Relaxed structures: P21/m ZrSe3(001) on P4mm BaTiO3(100)

5 cells of ZrSe3(001) on 6 of BaTiO3(100), with [1-20] along [021]; the film is strained by −1.1% and −4.4% in the plane and +2.6% along its normal. The learned potential PET-MAD placed the film on the substrate, for up to three pairs of terminations. DFT then relaxed up to 6 Å on each side of the interface, with the rest of the substrate held and the rest of the film rigid, and the same atoms of each slab alone.

The interface (30 Ba, 90 O, 90 Se, 30 Ti and 30 Zr atoms), relaxed in r2SCAN+rVV10:
270
Lattice="7.9523 4.0379 0 -7.9523 8.0758 0 0 0 60.48" pbc="T T F"
O 0.096 1.929 6.805
O -1.941 3.887 6.827
O 2.035 3.887 6.827
O 6.011 3.887 6.827
O -3.88 5.967 6.805
O 0.096 5.967 6.805
O 4.072 5.967 6.805
O -5.917 7.925 6.827
O -1.941 7.925 6.827
O 2.035 7.925 6.827
O -3.88 10.005 6.805
O 0.096 10.005 6.805
Ti -2.064 2.096 6.937
Ti 1.912 2.096 6.937
Ti -6.04 6.134 6.937
Ti -2.064 6.134 6.937
Ti 1.912 6.134 6.937
Ti -2.064 10.172 6.937
Ba -0.019 4.047 8.738
Ba 3.957 4.047 8.738
Ba 7.934 4.047 8.738
Ba -3.995 8.085 8.738
Ba -0.019 8.085 8.738
Ba 3.957 8.085 8.738
O 2.011 1.966 8.817
O -1.966 6.004 8.817
O 2.011 6.004 8.817
O 5.987 6.004 8.817
O -1.966 10.042 8.817
O 2.011 10.042 8.817
O 0.048 1.962 10.805
Ti -2.057 2.101 10.822
Ti 1.919 2.101 10.822
O -1.969 3.935 10.807
O 2.007 3.935 10.807
O 5.984 3.935 10.807
O -3.928 6 10.805
O 0.048 6 10.805
O 4.024 6 10.805
Ti -6.033 6.139 10.822
Ti -2.057 6.139 10.822
Ti 1.919 6.139 10.822
O -5.945 7.973 10.807
O -1.969 7.973 10.807
O 2.007 7.973 10.807
O -3.928 10.038 10.805
O 0.048 10.038 10.805
Ti -2.057 10.177 10.822
Ba 0 0.013 12.79
O 1.988 1.974 12.79
Ba -3.976 4.051 12.79
Ba 0 4.051 12.79
Ba 3.976 4.051 12.79
O -1.988 6.012 12.79
O 1.988 6.012 12.79
O 5.964 6.012 12.79
Ba -3.976 8.088 12.79
Ba 0 8.088 12.79
O -1.988 10.05 12.79
O 1.988 10.05 12.79
O 0 1.974 14.779
Ti -1.988 2.087 14.779
Ti 1.988 2.087 14.779
O -1.988 3.953 14.779
O 1.988 3.953 14.779
O 5.964 3.953 14.779
O -3.976 6.012 14.779
O 0 6.012 14.779
O 3.976 6.012 14.779
Ti -5.964 6.125 14.779
Ti -1.988 6.125 14.779
Ti 1.988 6.125 14.779
O -5.964 7.991 14.779
O -1.988 7.991 14.779
O 1.988 7.991 14.779
O -3.976 10.05 14.779
O 0 10.05 14.779
Ti -1.988 10.163 14.779
Ba 0 0.013 16.767
O 1.988 1.974 16.767
Ba -3.976 4.051 16.767
Ba 0 4.051 16.767
Ba 3.976 4.051 16.767
O -1.988 6.012 16.767
O 1.988 6.012 16.767
O 5.964 6.012 16.767
Ba -3.976 8.088 16.767
Ba 0 8.088 16.767
O -1.988 10.05 16.767
O 1.988 10.05 16.767
O 0 1.974 18.755
Ti -1.988 2.087 18.755
Ti 1.988 2.087 18.755
O -1.988 3.953 18.755
O 1.988 3.953 18.755
O 5.964 3.953 18.755
O -3.976 6.012 18.755
O 0 6.012 18.755
O 3.976 6.012 18.755
Ti -5.964 6.125 18.755
Ti -1.988 6.125 18.755
Ti 1.988 6.125 18.755
O -5.964 7.991 18.755
O -1.988 7.991 18.755
O 1.988 7.991 18.755
O -3.976 10.05 18.755
O 0 10.05 18.755
Ti -1.988 10.163 18.755
Ba 0 0.009 20.745
O 1.987 1.973 20.693
Ba -3.979 4.047 20.744
Ba 0.002 4.043 20.746
Ba 3.973 4.045 20.746
O -1.986 6.008 20.693
O 1.987 6.01 20.692
O 5.966 6.007 20.693
Ba -3.978 8.083 20.745
Ba 0 8.084 20.745
O -1.986 10.046 20.693
O 1.988 10.049 20.693
O -3.975 6.021 22.745
O 0.004 6.013 22.739
O 3.972 6.019 22.736
O -3.974 10.053 22.739
O 0.001 10.055 22.743
O 0 1.975 22.752
Ti -1.988 2.075 22.806
Ti 1.984 2.069 22.815
O -1.985 3.966 22.751
O 1.983 3.969 22.764
O 5.965 3.967 22.757
Ti -5.978 6.115 22.811
Ti -1.981 6.109 22.805
Ti 1.979 6.113 22.811
O -5.97 8.012 22.756
O -1.979 8.003 22.758
O 1.979 8.013 22.76
Ti -1.988 10.15 22.807
O -1.968 5.992 24.643
O 1.985 6.019 24.65
O 5.95 6.005 24.645
O -1.984 10.041 24.646
Ba -0.011 0.013 24.738
O 1.999 1.97 24.653
Ba 0.006 4.044 24.738
Ba -3.986 4.071 24.682
Ba 3.969 4.069 24.703
Ba -3.966 8.093 24.695
Ba -0.003 8.086 24.749
O 1.978 10.064 24.651
Se 0.98 1.13 28.01
Se -1.406 2.303 28.008
Se 5.017 3.074 27.969
Se 2.47 4.396 27.98
Se 0.172 5.553 27.973
Se -2.244 6.8 27.995
Se 4.143 7.576 28.029
Se -4.648 7.983 28.045
Se 1.843 8.73 27.973
Se -0.691 10.055 27.951
Zr 0.55 3.335 29.564
Zr 6.941 4.155 29.57
Zr -4.2 5.763 29.57
Zr 2.148 6.563 29.576
Zr -2.622 8.983 29.574
Se 2.949 2.134 30.621
Se -1.823 4.552 30.623
Se 4.537 5.349 30.618
Se -6.598 6.963 30.621
Se -0.233 7.783 30.616
Se -0.228 1.723 31.658
Se 1.351 4.951 31.656
Se -3.416 7.377 31.66
Se 2.954 8.182 31.654
Se -1.82 10.604 31.651
Zr -2.619 2.933 32.643
Zr 3.742 3.74 32.643
Zr -1.029 6.163 32.643
Zr -5.8 8.586 32.643
Zr 0.561 9.393 32.643
Se -0.794 3.933 34.316
Se 5.568 4.741 34.316
Se -5.566 6.356 34.316
Se 0.796 7.164 34.316
Se -3.975 9.586 34.316
Se 1.954 2.717 34.361
Se -2.817 5.14 34.361
Se 3.545 5.947 34.361
Se -1.227 8.37 34.361
Se 0.364 11.601 34.361
Se -0.32 1.681 37.635
Se 1.27 4.911 37.635
Se -3.501 7.334 37.635
Se 2.861 8.142 37.635
Se -1.911 10.564 37.635
Se -2.345 2.883 37.683
Se 4.017 3.691 37.683
Se -0.754 6.113 37.683
Se -5.526 8.536 37.683
Se 0.836 9.344 37.683
Zr -0.518 3.892 39.356
Zr 5.843 4.699 39.356
Zr -5.29 6.314 39.356
Zr 1.072 7.122 39.356
Zr -3.699 9.545 39.356
Se 1.861 2.678 40.32
Se -2.91 5.101 40.32
Se 3.451 5.909 40.32
Se -1.32 8.331 40.32
Se 0.271 11.562 40.32
Se -1.317 2.275 41.386
Se 5.045 3.083 41.386
Se 0.274 5.505 41.386
Se -4.497 7.928 41.386
Se 1.864 8.736 41.386
Zr 1.065 1.062 42.352
Zr 2.656 4.292 42.352
Zr -2.116 6.715 42.352
Zr 4.246 7.522 42.352
Zr -0.525 9.945 42.352
Se 2.89 2.062 44.024
Se -1.881 4.485 44.024
Se 4.481 5.293 44.024
Se -6.652 6.908 44.024
Se -0.291 7.715 44.024
Se 0.868 3.269 44.07
Se 7.229 4.077 44.07
Se -3.904 5.692 44.07
Se 2.458 6.499 44.07
Se -2.313 8.922 44.07
Se -1.407 2.233 47.344
Se 4.955 3.04 47.344
Se 0.184 5.463 47.344
Se -4.588 7.886 47.344
Se 1.774 8.693 47.344
Se 1.34 1.012 47.392
Se 2.93 4.242 47.392
Se -1.841 6.665 47.392
Se 4.521 7.473 47.392
Se -0.25 9.895 47.392
Zr 3.166 2.021 49.065
Zr -1.605 4.443 49.065
Zr 4.757 5.251 49.065
Zr -6.377 6.866 49.065
Zr -0.015 7.674 49.065
Se 0.778 3.229 50.037
Se 7.139 4.036 50.037
Se -3.994 5.652 50.037
Se 2.368 6.459 50.037
Se -2.403 8.882 50.037
Se -2.404 2.829 51.083
Se 3.958 3.636 51.083
Se -0.813 6.059 51.083
Se -5.585 8.482 51.083
Se 0.777 9.289 51.083
Zr -0.018 1.616 52.067
Zr 1.572 4.846 52.067
Zr -3.199 7.269 52.067
Zr 3.162 8.076 52.067
Zr -1.609 10.499 52.067
Se 1.828 2.704 53.745
Se -0.274 3.753 53.748
Se 6.088 4.56 53.748
Se -2.943 5.127 53.745
Se 3.419 5.935 53.745
Se -5.045 6.176 53.748
Se 1.317 6.983 53.748
Se -1.353 8.357 53.745
Se -3.455 9.406 53.748
Se 0.238 11.588 53.745

The strained slab of P21/m ZrSe3(001) alone (90 Se and 30 Zr atoms), relaxed in r2SCAN+rVV10:
120
Lattice="7.9523 4.0379 0 -7.9523 8.0758 0 0 0 40.32" pbc="T T F"
Se 0.816 1.191 7.277
Se -1.298 2.221 7.283
Se 5.064 3.029 7.283
Se 2.406 4.421 7.277
Se 0.292 5.452 7.283
Se -2.366 6.844 7.277
Se 3.997 7.651 7.278
Se -4.479 7.874 7.283
Se 1.883 8.682 7.282
Se -0.775 10.074 7.278
Zr 0.556 3.32 8.955
Zr 6.918 4.127 8.955
Zr -4.215 5.742 8.955
Zr 2.147 6.55 8.956
Zr -2.625 8.973 8.956
Se 2.941 2.108 9.925
Se -1.831 4.531 9.925
Se 4.531 5.339 9.925
Se -6.602 6.954 9.925
Se -0.24 7.761 9.925
Se -0.239 1.705 10.988
Se 1.351 4.935 10.987
Se -3.42 7.358 10.988
Se 2.942 8.166 10.988
Se -1.829 10.588 10.988
Zr -2.627 2.916 11.951
Zr 3.735 3.723 11.951
Zr -1.037 6.146 11.951
Zr -5.808 8.569 11.951
Zr 0.554 9.376 11.951
Se -0.802 3.916 13.623
Se 5.56 4.724 13.623
Se -5.573 6.339 13.623
Se 0.788 7.147 13.623
Se -3.983 9.569 13.623
Se 1.947 2.7 13.668
Se -2.825 5.123 13.668
Se 3.537 5.93 13.668
Se -1.234 8.353 13.668
Se 0.356 11.583 13.668
Se -0.328 1.664 16.943
Se 1.263 4.894 16.943
Se -3.509 7.317 16.943
Se 2.853 8.124 16.943
Se -1.918 10.547 16.943
Se -2.352 2.866 16.991
Se 4.01 3.673 16.991
Se -0.762 6.096 16.991
Se -5.533 8.519 16.991
Se 0.828 9.326 16.991
Zr -0.526 3.874 18.663
Zr 5.836 4.682 18.663
Zr -5.298 6.297 18.663
Zr 1.064 7.105 18.663
Zr -3.707 9.527 18.663
Se 1.853 2.661 19.628
Se -2.918 5.084 19.628
Se 3.444 5.891 19.628
Se -1.328 8.314 19.628
Se 0.263 11.544 19.628
Se -1.324 2.258 20.694
Se 5.037 3.065 20.694
Se 0.266 5.488 20.694
Se -4.505 7.911 20.694
Se 1.857 8.719 20.694
Zr 1.058 1.045 21.66
Zr 2.648 4.275 21.66
Zr -2.123 6.698 21.66
Zr 4.239 7.505 21.66
Zr -0.533 9.928 21.66
Se 2.883 2.045 23.332
Se -1.889 4.468 23.332
Se 4.473 5.276 23.332
Se -6.66 6.891 23.332
Se -0.298 7.698 23.332
Se 0.86 3.252 23.377
Se 7.222 4.059 23.377
Se -3.911 5.675 23.377
Se 2.45 6.482 23.377
Se -2.321 8.905 23.377
Se 1.332 0.995 26.699
Se -1.414 2.216 26.652
Se 4.947 3.023 26.652
Se 2.923 4.225 26.699
Se 0.176 5.446 26.652
Se -1.849 6.648 26.699
Se 4.513 7.455 26.699
Se -4.595 7.868 26.652
Se 1.766 8.676 26.652
Se -0.258 9.878 26.699
Zr 3.159 2.003 28.372
Zr -1.613 4.426 28.372
Zr 4.749 5.234 28.372
Zr -6.384 6.849 28.372
Zr -0.022 7.657 28.372
Se 0.77 3.212 29.344
Se 7.132 4.019 29.344
Se -4.002 5.634 29.344
Se 2.36 6.442 29.344
Se -2.411 8.865 29.344
Se -2.411 2.811 30.39
Se 3.951 3.619 30.39
Se -0.821 6.042 30.39
Se -5.592 8.464 30.39
Se 0.77 9.272 30.39
Zr -0.026 1.598 31.375
Zr 1.564 4.829 31.375
Zr -3.207 7.252 31.375
Zr 3.155 8.059 31.375
Zr -1.617 10.482 31.375
Se 1.82 2.687 33.053
Se -0.281 3.736 33.055
Se 6.08 4.543 33.055
Se -2.951 5.11 33.053
Se 3.411 5.918 33.053
Se -5.053 6.158 33.055
Se 1.309 6.966 33.055
Se -1.36 8.34 33.053
Se -3.462 9.389 33.055
Se 0.23 11.57 33.053

The interface (30 Ba, 90 O, 90 Se, 30 Ti and 30 Zr atoms), relaxed in r2SCAN+rVV10:
270
Lattice="7.9523 4.0379 0 -7.9523 8.0758 0 0 0 60.48" pbc="T T F"
O 1.981 1.968 6.947
O -1.995 6.006 6.947
O 1.981 6.006 6.947
O 5.957 6.006 6.947
O -1.995 10.044 6.947
O 1.981 10.044 6.947
Ba 0.01 0.02 6.993
Ba -3.967 4.058 6.993
Ba 0.01 4.058 6.993
Ba 3.986 4.058 6.993
Ba -3.967 8.096 6.993
Ba 0.01 8.096 6.993
Ti -1.972 2.074 8.84
Ti 2.004 2.074 8.84
Ti -5.949 6.112 8.84
Ti -1.972 6.112 8.84
Ti 2.004 6.112 8.84
Ti -1.972 10.15 8.84
O -0.009 1.98 8.858
O -1.99 3.969 8.85
O 1.986 3.969 8.85
O 5.962 3.969 8.85
O -3.985 6.018 8.858
O -0.009 6.018 8.858
O 3.968 6.018 8.858
O -5.966 8.007 8.85
O -1.99 8.007 8.85
O 1.986 8.007 8.85
O -3.985 10.056 8.858
O -0.008 10.056 8.858
Ba 0.004 0.014 10.898
O 1.986 1.972 10.888
Ba -3.973 4.052 10.898
Ba 0.004 4.052 10.898
Ba 3.98 4.052 10.898
O -1.99 6.01 10.888
O 1.986 6.01 10.888
O 5.962 6.01 10.888
Ba -3.973 8.089 10.898
Ba 0.004 8.089 10.898
O -1.99 10.048 10.888
O 1.986 10.048 10.888
O 0 1.974 12.858
Ti -1.988 2.087 12.858
Ti 1.988 2.087 12.858
O -1.988 3.953 12.858
O 1.988 3.953 12.858
O 5.964 3.953 12.858
O -3.976 6.012 12.858
O 0 6.012 12.858
O 3.976 6.012 12.858
Ti -5.964 6.125 12.858
Ti -1.988 6.125 12.858
Ti 1.988 6.125 12.858
O -5.964 7.991 12.858
O -1.988 7.991 12.858
O 1.988 7.991 12.858
O -3.976 10.05 12.858
O 0 10.05 12.858
Ti -1.988 10.163 12.858
Ba 0 0.013 14.846
O 1.988 1.974 14.846
Ba -3.976 4.051 14.846
Ba 0 4.051 14.846
Ba 3.976 4.051 14.846
O -1.988 6.012 14.846
O 1.988 6.012 14.846
O 5.964 6.012 14.846
Ba -3.976 8.088 14.846
Ba 0 8.088 14.846
O -1.988 10.05 14.846
O 1.988 10.05 14.846
O 0 1.974 16.834
Ti -1.988 2.087 16.834
Ti 1.988 2.087 16.834
O -1.988 3.953 16.834
O 1.988 3.953 16.834
O 5.964 3.953 16.834
O -3.976 6.012 16.834
O 0 6.012 16.834
O 3.976 6.012 16.834
Ti -5.964 6.125 16.834
Ti -1.988 6.125 16.834
Ti 1.988 6.125 16.834
O -5.964 7.991 16.834
O -1.988 7.991 16.834
O 1.988 7.991 16.834
O -3.976 10.05 16.834
O 0 10.05 16.834
Ti -1.988 10.163 16.834
Ba 0 0.013 18.822
O 1.988 1.974 18.822
Ba -3.976 4.051 18.822
Ba 0 4.051 18.822
Ba 3.976 4.051 18.822
O -1.988 6.012 18.822
O 1.988 6.012 18.822
O 5.964 6.012 18.822
Ba -3.976 8.088 18.822
Ba 0 8.088 18.822
O -1.988 10.05 18.822
O 1.988 10.05 18.822
O 0.044 1.966 20.809
Ti -2.054 2.101 20.793
Ti 1.924 2.102 20.795
O -1.972 3.939 20.804
O 2.006 3.939 20.804
O 5.981 3.94 20.803
O -3.934 6.004 20.803
O 0.046 6.004 20.809
O 4.019 6.003 20.804
Ti -6.026 6.138 20.794
Ti -2.056 6.141 20.795
Ti 1.926 6.138 20.787
O -5.946 7.976 20.806
O -1.972 7.979 20.803
O 2.007 7.975 20.805
O -3.933 10.042 20.803
O 0.045 10.041 20.81
Ti -2.055 10.178 20.787
O 2.02 1.965 22.803
O -1.978 6.011 22.795
O 2.022 5.991 22.797
O 5.979 6.005 22.796
O -1.977 10.047 22.793
O 2.026 10.034 22.801
Ba -0.024 4.047 22.865
Ba 3.962 4.046 22.879
Ba 7.939 4.042 22.872
Ba -4.003 8.086 22.875
Ba -0.013 8.084 22.863
Ba 3.964 8.084 22.881
Ti -2.053 2.108 24.68
Ti 1.904 2.1 24.69
Ti 1.909 6.118 24.667
Ti -2.063 6.163 24.683
O -1.956 7.968 24.736
Ti -2.066 10.172 24.664
Ti 1.916 10.163 24.689
O 0.079 1.936 24.758
O -1.946 3.906 24.756
O 2.012 3.894 24.782
O 6.024 3.894 24.756
O -3.881 5.977 24.821
O 0.072 5.98 24.755
O 4.074 5.96 24.817
O -5.926 7.913 24.78
O 2.038 7.902 24.761
O -3.896 10.019 24.81
O 0.088 9.995 24.768
Se 1.538 1.281 27.678
Se -1.25 2.662 27.707
Se -1.665 6.842 27.686
Se 1.948 9.217 27.655
Se 5.173 3.468 27.802
Se 3.071 4.51 27.791
Se -3.351 3.712 27.869
Se 0.472 5.881 27.875
Se -4.315 8.313 27.856
Se -0.188 10.175 27.895
Zr 3.328 2.385 29.46
Zr -1.441 4.773 29.46
Zr 4.909 5.596 29.466
Zr -6.222 7.242 29.453
Zr 0.147 8.027 29.455
Se 0.935 3.576 30.423
Se 7.304 4.404 30.423
Se -3.834 6.009 30.419
Se 2.526 6.822 30.429
Se -2.24 9.234 30.429
Se -2.24 3.181 31.498
Se 4.12 3.988 31.503
Se -0.66 6.417 31.482
Se -5.425 8.836 31.492
Se 0.952 9.641 31.48
Zr 0.142 1.971 32.452
Zr 1.733 5.201 32.452
Zr -3.039 7.624 32.452
Zr 3.323 8.431 32.452
Zr -1.448 10.854 32.452
Se 1.967 2.971 34.124
Se -2.804 5.394 34.124
Se 3.558 6.202 34.124
Se -7.576 7.817 34.124
Se -1.214 8.624 34.124
Se -0.056 4.178 34.17
Se 6.306 4.986 34.17
Se -4.827 6.601 34.17
Se 1.535 7.408 34.17
Se -3.236 9.831 34.17
Se -2.33 3.142 37.444
Se 4.032 3.949 37.444
Se -0.74 6.372 37.444
Se -5.511 8.795 37.444
Se 0.851 9.602 37.444
Se 0.417 1.921 37.492
Se 2.007 5.151 37.492
Se -2.764 7.574 37.492
Se 3.598 8.382 37.492
Se -1.174 10.804 37.492
Zr 2.243 2.93 39.165
Zr -2.528 5.352 39.165
Zr 3.834 6.16 39.165
Zr -7.3 7.775 39.165
Zr -0.938 8.583 39.165
Se -0.149 4.139 40.129
Se 6.213 4.947 40.129
Se -4.92 6.562 40.129
Se 1.442 7.369 40.129
Se -3.33 9.792 40.129
Se 1.445 1.313 41.195
Se -3.327 3.736 41.195
Se 3.035 4.543 41.195
Se -1.736 6.966 41.195
Se -0.146 10.197 41.195
Zr -0.945 2.523 42.161
Zr 5.417 3.33 42.161
Zr 0.646 5.753 42.161
Zr -4.126 8.176 42.161
Zr 2.236 8.983 42.161
Se 0.88 3.523 43.833
Se 7.242 4.331 43.833
Se -3.891 5.946 43.833
Se 2.471 6.754 43.833
Se -2.3 9.176 43.833
Se 3.629 2.307 43.879
Se -1.142 4.73 43.879
Se 5.22 5.537 43.879
Se -5.914 7.152 43.879
Se 0.448 7.96 43.879
Se 1.355 1.271 47.153
Se -0.67 2.473 47.201
Se 5.692 3.28 47.201
Se -3.417 3.693 47.153
Se 2.945 4.501 47.153
Se 0.921 5.703 47.201
Se -1.826 6.924 47.153
Se -3.851 8.126 47.201
Se 2.511 8.933 47.201
Se -0.236 10.154 47.153
Zr 1.156 3.481 48.873
Zr 7.518 4.289 48.873
Zr -3.615 5.904 48.873
Zr 2.747 6.712 48.873
Zr -2.025 9.134 48.873
Se 3.539 2.267 49.846
Se -1.232 4.689 49.846
Se 5.13 5.497 49.846
Se -6.004 7.112 49.846
Se 0.358 7.92 49.846
Se 0.358 1.867 50.891
Se 1.948 5.097 50.891
Se -2.823 7.52 50.891
Se 3.539 8.327 50.891
Se -1.233 10.75 50.891
Zr -2.028 3.076 51.876
Zr 4.333 3.884 51.876
Zr -0.438 6.307 51.876
Zr -5.209 8.729 51.876
Zr 1.152 9.537 51.876
Se 2.488 2.791 53.556
Se -0.182 4.165 53.554
Se 6.18 4.973 53.554
Se -2.284 5.213 53.556
Se 4.078 6.021 53.556
Se -4.953 6.588 53.554
Se 1.409 7.396 53.554
Se -7.055 7.636 53.556
Se -0.693 8.444 53.556
Se -3.363 9.818 53.554
